Relaxed crystal structures

InTeS (P21/c), relaxed in r2SCAN+rVV10:
{"group": "P2_1/c", "cell": {"a": 7.642, "b": 5.684, "c": 18.52, "beta": 106.43}, "sites": [["In", "4e", 0.9042, 0.5003, 0.3063], ["In", "4e", 0.4309, 0.5162, 0.3244], ["S", "4e", 0.6578, 0.7923, 0.2965], ["S", "4e", 0.1655, 0.7823, 0.3193], ["Te", "4e", 0.9464, 0.2218, 0.429], ["Te", "4e", 0.6112, 0.316, 0.4602]]}

Cs3Te2S (P-62m), relaxed in r2SCAN+rVV10:
{"group": "P-62m", "cell": {"a": 9.977, "c": 6.621}, "sites": [["Cs", "3f", 0.2862, 0, 0], ["Cs", "3g", 0.6699, 0, 0.5], ["Te", "4h", "1/3", "2/3", 0.2105], ["S", "2e", 0, 0, 0.3395]]}

Cs3Te2S (C2/m), relaxed in r2SCAN+rVV10:
{"group": "C2/m", "cell": {"a": 17.648, "b": 10.467, "c": 6.303, "beta": 104.55}, "sites": [["Cs", "4g", 0, 0.1804, 0], ["Cs", "8j", 0.1701, 0.3054, 0.7234], ["Te", "4i", 0.1628, 0, 0.387], ["Te", "4i", 0.48, 0, 0.7038], ["S", "4i", 0.1705, 0, 0.0022]]}

Cs3Te2S (P31m), relaxed in r2SCAN+rVV10:
{"group": "P31m", "cell": {"a": 10.145, "c": 6.367}, "sites": [["Cs", "3c", 0.3316, 0, 0], ["Cs", "3c", 0.642, 0, 0.5641], ["Te", "2b", "1/3", "2/3", 0.2317], ["S", "2b", "1/3", "2/3", 0.844], ["Te", "1a", 0, 0, 0.3012], ["Te", "1a", 0, 0, 0.7381]]}
